Relaxed crystal structures

MoRe2C (P3m1), relaxed in r2SCAN:
{"group": "P3m1", "cell": {"a": 2.837, "c": 7.232}, "sites": [["Mo", "1b", "1/3", "2/3", 0.2], ["Re", "1c", "2/3", "1/3", 0.5144], ["Re", "1b", "1/3", "2/3", 0.8122], ["C", "1c", "2/3", "1/3", 0.0004]]}

MoReOsC (P3m1), relaxed in r2SCAN:
{"group": "P3m1", "cell": {"a": 2.832, "c": 7.137}, "sites": [["Mo", "1b", "1/3", "2/3", 0.2], ["Os", "1c", "2/3", "1/3", 0.5077], ["Re", "1b", "1/3", "2/3", 0.808], ["C", "1c", "2/3", "1/3", -0.0034]]}

MoOsC (P63mc), relaxed in r2SCAN:
{"group": "P6_3mc", "cell": {"a": 2.859, "c": 9.914}, "sites": [["Mo", "2b", "1/3", "2/3", 0.896], ["Os", "2b", "1/3", "2/3", 0.6148], ["C", "2b", "1/3", "2/3", 0.2481]]}

MoIrB (P63mc), relaxed in r2SCAN:
{"group": "P6_3mc", "cell": {"a": 2.883, "c": 10.205}, "sites": [["Mo", "2b", "1/3", "2/3", 0.9], ["Ir", "2b", "1/3", "2/3", 0.6141], ["B", "2b", "1/3", "2/3", 0.2448]]}

MoReN (Pnnm), relaxed in r2SCAN:
{"group": "Pnnm", "cell": {"a": 9.886, "b": 4.954, "c": 2.852}, "sites": [["Mo", "4g", 0.1067, 0.6655, 0], ["Re", "4g", 0.3916, 0.6666, 0], ["N", "4g", 0.2472, 0.3321, 0]]}

MoOsC (Pnnm), relaxed in r2SCAN:
{"group": "Pnnm", "cell": {"a": 9.893, "b": 4.974, "c": 2.839}, "sites": [["Mo", "4g", 0.1061, 0.6646, 0], ["Os", "4g", 0.388, 0.665, 0], ["C", "4g", 0.2458, 0.3313, 0]]}

Mo3Re2C (P4132), relaxed in PBEsol:
{"group": "P4_132", "cell": {"a": 6.864}, "sites": [["Mo", "12d", 0.125, 0.2053, 0.4553], ["Re", "8c", 0.0676, 0.0676, 0.0676], ["C", "4a", 0.375, 0.375, 0.375]]}
